Relaxed surfaces of TlBiHf4B8Ta2 (C2/c)

Miller indices refer to the conventional cell with roughly a = 4.6 Å, b = 43.8 Å, c = 6.3 Å, beta = 133.0°. A slab's termination, or an adsorbate's site, needn't be the most stable one. Unless it was free, the lattice is the bulk crystal's, which may come from another functional.

A (061) slab (48 B, 6 Bi, 24 Hf, 12 Ta and 6 Tl atoms), relaxed in r2SCAN with the first 48 atoms held:
96
Lattice="4.5871 0 0 1.3331 25.8635 0 0 0 29.8182" pbc="T T F"
B 1.971 13.926 12.419
Hf 1.227 3.336 12.531
B 4.587 5.479 12.523
Ta 3.2 11.881 12.483
Tl 2.72 25.095 12.66
B 0.907 12.514 12.88
Hf 4.264 14.736 12.918
B 3.04 16.83 12.883
Hf 2.296 6.271 13.023
B 3.52 4.177 13.057
B 1.067 8.492 13.06
Tl 5.174 21.775 13.28
B 1.973 15.528 13.418
Hf 5.334 17.671 13.41
B 4.59 7.08 13.521
Ta 3.36 9.126 13.457
Ta 1.067 10.668 14.423
B 4.429 12.716 14.351
Hf 3.68 2.121 14.47
B 2.453 4.264 14.462
Bi 3.04 19.512 14.562
B 3.36 11.306 14.823
B 1.387 2.887 14.949
Hf 2.136 13.518 14.862
B 0.907 15.692 14.869
Hf 4.744 5.06 14.957
B 3.52 7.272 14.995
Hf 3.2 16.457 15.349
Bi 5.174 24.93 15.256
Ta 1.227 7.91 15.395
B 4.427 14.314 15.356
B 2.451 5.862 15.467
B 2.291 11.498 16.297
Hf 1.547 0.907 16.409
B 0.32 3.05 16.401
Ta 3.52 9.452 16.361
Tl 3.04 22.667 16.538
B 1.227 10.086 16.758
Hf 4.584 12.307 16.796
B 3.36 14.401 16.761
B 3.84 1.748 16.935
Hf 2.616 3.843 16.901
B 1.387 6.064 16.938
Tl 5.494 19.347 17.158
Ta 3.68 6.697 17.335
B 2.293 13.099 17.296
Hf 1.067 15.242 17.288
B 0.323 4.652 17.399
Bi 3.218 4.598 7.521
Hf 0.906 5.959 8.684
B 4.33 8.001 8.731
Tl 1.114 2.106 8.833
B 3.207 6.734 9.052
Hf 1.968 8.807 9.154
B 0.787 11.045 9.318
B 4.272 9.603 9.484
Ta 3.073 11.566 9.647
B 4.189 15.043 10.547
Hf 3.366 4.586 10.592
B 2.143 6.742 10.57
Ta 0.767 13.061 10.615
B 3.048 13.737 10.842
Hf 1.82 15.914 10.939
B 1.062 5.362 11.04
Hf 4.429 7.515 11.108
B 3.205 9.738 11.134
B 5.248 18.06 11.093
Bi 3.533 1.486 11.335
B 4.123 16.691 11.351
B 2.132 8.313 11.548
Ta 0.916 10.347 11.547
Hf 2.887 18.715 11.519
Ta 1.378 8.231 18.271
B 4.749 10.265 18.27
Hf 5.327 25.727 18.299
B 2.758 1.887 18.467
Bi 3.348 17.092 18.483
B 1.632 0.518 18.725
B 3.675 8.84 18.684
Hf 2.451 11.063 18.71
B 1.232 13.216 18.778
Hf 0.473 2.664 18.879
B 3.832 4.841 18.976
Ta 1.526 5.517 19.203
B 4.737 11.836 19.248
Hf 3.515 13.992 19.226
B 2.692 3.535 19.271
Ta 3.808 7.013 20.171
B 2.609 8.975 20.334
B 1.507 7.533 20.5
Hf 4.912 9.772 20.664
B 3.674 11.844 20.767
Tl 1.179 16.472 20.985
B 2.551 10.577 21.087
Hf 1.387 12.619 21.134
Bi 3.662 13.98 22.297
